Relaxed crystal structures

Cu8Mg4Ge4Te15Cl (Cm), relaxed in HSEsol:
{"group": "Cm", "cell": {"a": 25.033, "b": 8.591, "c": 8.728, "beta": 109.37}, "sites": [["Cu", "4b", 0, 0.2445, 0], ["Cu", "4b", 0.0042, 0.2506, 0.5146], ["Cu", "4b", 0.2533, 0.2489, 0.2707], ["Cu", "4b", 0.2537, 0.2503, 0.782], ["Mg", "2a", 0.1315, 0, 0.3969], ["Mg", "2a", 0.3798, 0, 0.143], ["Mg", "2a", 0.619, 0, 0.8935], ["Mg", "2a", 0.8746, 0, 0.6294], ["Ge", "2a", 0.1283, 0, 0.8931], ["Ge", "2a", 0.377, 0, 0.6394], ["Ge", "2a", 0.6314, 0, 0.3942], ["Ge", "2a", 0.8811, 0, 0.1371], ["Te", "2a", 0.0621, 0, 0.0657], ["Te", "2a", 0.062, 0, 0.592], ["Te", "2a", 0.3113, 0, 0.8167], ["Te", "2a", 0.3118, 0, 0.3379], ["Te", "2a", 0.562, 0, 0.5616], ["Te", "2a", 0.8113, 0, 0.3009], ["Te", "2a", 0.8122, 0, 0.8403], ["Te", "4b", 0.1932, 0.2425, 0.9672], ["Te", "4b", 0.2001, 0.2628, 0.4748], ["Te", "4b", 0.4437, 0.239, 0.6998], ["Te", "4b", 0.449, 0.2615, 0.2094], ["Cl", "2a", 0.5514, 0, 0.0303]]}

Cu8Mg4Ge4Te15Cl (Cm), relaxed in PBEsol:
{"group": "Cm", "cell": {"a": 25.199, "b": 8.554, "c": 8.64, "beta": 108.27}, "sites": [["Cu", "4b", 0, 0.2419, 0], ["Cu", "4b", 0.0081, 0.254, 0.521], ["Cu", "4b", 0.2535, 0.2462, 0.2816], ["Cu", "4b", 0.2555, 0.25, 0.7922], ["Mg", "2a", 0.1355, 0, 0.3981], ["Mg", "2a", 0.383, 0, 0.1494], ["Mg", "2a", 0.6185, 0, 0.8933], ["Mg", "2a", 0.8735, 0, 0.6279], ["Ge", "2a", 0.1299, 0, 0.8964], ["Ge", "2a", 0.3785, 0, 0.6444], ["Ge", "2a", 0.6312, 0, 0.3599], ["Ge", "2a", 0.8825, 0, 0.1428], ["Te", "2a", 0.0617, 0, 0.0708], ["Te", "2a", 0.0629, 0, 0.5906], ["Te", "2a", 0.3122, 0, 0.3393], ["Te", "2a", 0.312, 0, 0.8286], ["Te", "2a", 0.5663, 0, 0.5579], ["Te", "2a", 0.8085, 0, 0.3033], ["Te", "2a", 0.8118, 0, 0.8428], ["Te", "4b", 0.1954, 0.2465, 0.979], ["Te", "4b", 0.2018, 0.2647, 0.4893], ["Te", "4b", 0.4452, 0.2452, 0.7008], ["Te", "4b", 0.4526, 0.2595, 0.2183], ["Cl", "2a", 0.5435, 0, 0.007]]}

Cu8Mg4Ge4PTe15 (Cm), relaxed in HSEsol:
{"group": "Cm", "cell": {"a": 24.82, "b": 8.597, "c": 8.635, "beta": 110.14}, "sites": [["Cu", "4b", 0, 0.2256, 0], ["Cu", "4b", 0.0092, 0.2472, 0.5076], ["Cu", "4b", 0.2595, 0.2503, 0.7533], ["Cu", "4b", 0.2612, 0.2519, 0.2537], ["Mg", "2a", 0.1328, 0, 0.3752], ["Mg", "2a", 0.3841, 0, 0.1254], ["Mg", "2a", 0.6318, 0, 0.878], ["Mg", "2a", 0.8924, 0, 0.6655], ["Ge", "2a", 0.1337, 0, 0.8792], ["Ge", "2a", 0.3837, 0, 0.6293], ["Ge", "2a", 0.6322, 0, 0.3757], ["Ge", "2a", 0.8911, 0, 0.1143], ["P", "2a", 0.9516, 0, 0.9667], ["Te", "2a", 0.2012, 0, 0.7071], ["Te", "2a", 0.2032, 0, 0.1835], ["Te", "2a", 0.4516, 0, 0.4591], ["Te", "2a", 0.4535, 0, 0.9314], ["Te", "2a", 0.7003, 0, 0.6816], ["Te", "2a", 0.7015, 0, 0.2086], ["Te", "2a", 0.9497, 0, 0.4312], ["Te", "4b", 0.0641, 0.234, 0.8169], ["Te", "4b", 0.0635, 0.2625, 0.306], ["Te", "4b", 0.3179, 0.2417, 0.5619], ["Te", "4b", 0.3185, 0.2682, 0.0594]]}

Cu8Mg4Ge4Te15S (Cm), relaxed in HSEsol:
{"group": "Cm", "cell": {"a": 24.909, "b": 8.607, "c": 8.596, "beta": 109.93}, "sites": [["Cu", "4b", 0, 0.224, 0], ["Cu", "4b", 0.0102, 0.2509, 0.5072], ["Cu", "4b", 0.2582, 0.2533, 0.7431], ["Cu", "4b", 0.262, 0.2527, 0.2496], ["Mg", "2a", 0.1348, 0, 0.3738], ["Mg", "2a", 0.3852, 0, 0.1229], ["Mg", "2a", 0.6296, 0, 0.8705], ["Mg", "2a", 0.8936, 0, 0.6592], ["Ge", "2a", 0.1343, 0, 0.877], ["Ge", "2a", 0.3839, 0, 0.6256], ["Ge", "2a", 0.632, 0, 0.364], ["Ge", "2a", 0.8874, 0, 0.1187], ["Te", "2a", 0.2021, 0, 0.7058], ["Te", "2a", 0.2046, 0, 0.1804], ["Te", "2a", 0.4518, 0, 0.4559], ["Te", "2a", 0.4537, 0, 0.9272], ["Te", "2a", 0.6977, 0, 0.6718], ["Te", "2a", 0.7018, 0, 0.1995], ["Te", "2a", 0.953, 0, 0.4272], ["Te", "4b", 0.0636, 0.2312, 0.8167], ["Te", "4b", 0.0647, 0.2604, 0.3054], ["Te", "4b", 0.3181, 0.2657, 0.0505], ["Te", "4b", 0.3194, 0.244, 0.5587], ["S", "2a", 0.9467, 0, 0.9646]]}

Cu8Mg4Ge4NTe15 (Cm), relaxed in HSEsol:
{"group": "Cm", "cell": {"a": 24.425, "b": 8.54, "c": 8.56, "beta": 110.14}, "sites": [["Cu", "4b", 0, 0.1843, 0], ["Cu", "4b", 0.0185, 0.2472, 0.513], ["Cu", "4b", 0.2678, 0.2545, 0.7433], ["Cu", "4b", 0.2737, 0.2554, 0.2515], ["Mg", "2a", 0.1427, 0, 0.3704], ["Mg", "2a", 0.3945, 0, 0.1161], ["Mg", "2a", 0.6345, 0, 0.8671], ["Mg", "2a", 0.9124, 0, 0.7122], ["Ge", "2a", 0.143, 0, 0.8773], ["Ge", "2a", 0.3932, 0, 0.629], ["Ge", "2a", 0.6384, 0, 0.3586], ["Ge", "2a", 0.9054, 0, 0.0973], ["N", "2a", 0.949, 0, 0.9641], ["Te", "2a", 0.211, 0, 0.7026], ["Te", "2a", 0.2156, 0, 0.1829], ["Te", "2a", 0.4602, 0, 0.4537], ["Te", "2a", 0.4665, 0, 0.9276], ["Te", "2a", 0.7047, 0, 0.6702], ["Te", "2a", 0.7103, 0, 0.1957], ["Te", "2a", 0.9588, 0, 0.4235], ["Te", "4b", 0.0692, 0.2277, 0.8252], ["Te", "4b", 0.0699, 0.2577, 0.3017], ["Te", "4b", 0.3296, 0.2705, 0.0498], ["Te", "4b", 0.3311, 0.2517, 0.5622]]}

Cu8Mg4Ge4AsTe15 (Cm), relaxed in HSEsol:
{"group": "Cm", "cell": {"a": 24.907, "b": 8.609, "c": 8.66, "beta": 110.21}, "sites": [["Cu", "4b", 0, 0.2358, 0], ["Cu", "4b", 0.005, 0.2473, 0.5043], ["Cu", "4b", 0.2559, 0.2495, 0.7533], ["Cu", "4b", 0.2567, 0.2512, 0.2524], ["Mg", "2a", 0.129, 0, 0.3742], ["Mg", "2a", 0.3798, 0, 0.126], ["Mg", "2a", 0.6293, 0, 0.8776], ["Mg", "2a", 0.886, 0, 0.653], ["Ge", "2a", 0.13, 0, 0.8775], ["Ge", "2a", 0.3798, 0, 0.628], ["Ge", "2a", 0.6292, 0, 0.377], ["Ge", "2a", 0.8861, 0, 0.1143], ["As", "2a", 0.9491, 0, 0.9608], ["Te", "2a", 0.1973, 0, 0.7062], ["Te", "2a", 0.1988, 0, 0.1817], ["Te", "2a", 0.4477, 0, 0.4587], ["Te", "2a", 0.4486, 0, 0.9312], ["Te", "2a", 0.6975, 0, 0.6818], ["Te", "2a", 0.6977, 0, 0.2087], ["Te", "2a", 0.9459, 0, 0.4292], ["Te", "4b", 0.0604, 0.2633, 0.306], ["Te", "4b", 0.061, 0.2351, 0.8125], ["Te", "4b", 0.3132, 0.2397, 0.5601], ["Te", "4b", 0.314, 0.2676, 0.0593]]}

Cu8Mg4Ge4Te15Se (Cm), relaxed in HSEsol:
{"group": "Cm", "cell": {"a": 25.021, "b": 8.63, "c": 8.622, "beta": 109.99}, "sites": [["Cu", "4b", 0, 0.2368, 0], ["Cu", "4b", 0.0055, 0.2504, 0.5036], ["Cu", "4b", 0.2544, 0.252, 0.7454], ["Cu", "4b", 0.2567, 0.2518, 0.2494], ["Mg", "2a", 0.1306, 0, 0.374], ["Mg", "2a", 0.3804, 0, 0.1239], ["Mg", "2a", 0.6273, 0, 0.8719], ["Mg", "2a", 0.886, 0, 0.6461], ["Ge", "2a", 0.1301, 0, 0.8759], ["Ge", "2a", 0.3797, 0, 0.6249], ["Ge", "2a", 0.6287, 0, 0.3681], ["Ge", "2a", 0.8819, 0, 0.1205], ["Te", "2a", 0.1979, 0, 0.7059], ["Te", "2a", 0.1994, 0, 0.1792], ["Te", "2a", 0.4476, 0, 0.4562], ["Te", "2a", 0.4484, 0, 0.9275], ["Te", "2a", 0.6952, 0, 0.6741], ["Te", "2a", 0.6975, 0, 0.202], ["Te", "2a", 0.9483, 0, 0.427], ["Te", "4b", 0.0606, 0.233, 0.8121], ["Te", "4b", 0.0614, 0.2618, 0.3062], ["Te", "4b", 0.3133, 0.2653, 0.0527], ["Te", "4b", 0.314, 0.241, 0.5576], ["Se", "2a", 0.9449, 0, 0.9616]]}

Cu8Mg4Ge4SbTe15 (Cm), relaxed in HSEsol:
{"group": "Cm", "cell": {"a": 25.092, "b": 8.591, "c": 8.743, "beta": 110.17}, "sites": [["Cu", "4b", 0, 0.2474, 0], ["Cu", "4b", 0.0023, 0.2525, 0.5043], ["Cu", "4b", 0.2514, 0.2478, 0.2461], ["Cu", "4b", 0.2511, 0.2502, 0.7489], ["Mg", "2a", 0.1245, 0, 0.3743], ["Mg", "2a", 0.3744, 0, 0.1183], ["Mg", "2a", 0.6277, 0, 0.8745], ["Mg", "2a", 0.8754, 0, 0.6241], ["Ge", "2a", 0.1259, 0, 0.8743], ["Ge", "2a", 0.3749, 0, 0.6231], ["Ge", "2a", 0.6257, 0, 0.3695], ["Ge", "2a", 0.8787, 0, 0.1389], ["Sb", "2a", 0.9459, 0, 0.4395], ["Te", "2a", 0.1919, 0, 0.1767], ["Te", "2a", 0.1925, 0, 0.7039], ["Te", "2a", 0.4418, 0, 0.4508], ["Te", "2a", 0.4428, 0, 0.9243], ["Te", "2a", 0.6925, 0, 0.6721], ["Te", "2a", 0.6942, 0, 0.2038], ["Te", "2a", 0.9405, 0, 0.953], ["Te", "4b", 0.0564, 0.2645, 0.3058], ["Te", "4b", 0.0579, 0.2376, 0.8095], ["Te", "4b", 0.3064, 0.2354, 0.5525], ["Te", "4b", 0.3079, 0.2661, 0.0533]]}

BiCu8Mg4Ge4Te15 (Cm), relaxed in HSEsol:
{"group": "Cm", "cell": {"a": 25.125, "b": 8.609, "c": 8.756, "beta": 110.1}, "sites": [["Bi", "2a", 0, 0, 0], ["Cu", "4b", 0.05, 0.2466, 0.5526], ["Cu", "4b", 0.0564, 0.2654, 0.0616], ["Cu", "4b", 0.3013, 0.2502, 0.2977], ["Cu", "4b", 0.3022, 0.2468, 0.795], ["Mg", "2a", 0.1751, 0, 0.925], ["Mg", "2a", 0.4241, 0, 0.6658], ["Mg", "2a", 0.6793, 0, 0.4256], ["Mg", "2a", 0.9242, 0, 0.1787], ["Ge", "2a", 0.1767, 0, 0.425], ["Ge", "2a", 0.4254, 0, 0.1744], ["Ge", "2a", 0.6768, 0, 0.9182], ["Ge", "2a", 0.9289, 0, 0.6912], ["Te", "2a", 0.2423, 0, 0.7269], ["Te", "2a", 0.243, 0, 0.2541], ["Te", "2a", 0.4912, 0, 0.9988], ["Te", "2a", 0.4935, 0, 0.4748], ["Te", "2a", 0.7431, 0, 0.2207], ["Te", "2a", 0.7458, 0, 0.7543], ["Te", "2a", 0.9905, 0, 0.5041], ["Te", "4b", 0.1074, 0.2649, 0.8573], ["Te", "4b", 0.1093, 0.2385, 0.365], ["Te", "4b", 0.3567, 0.2342, 0.1014], ["Te", "4b", 0.3582, 0.2664, 0.6016]]}
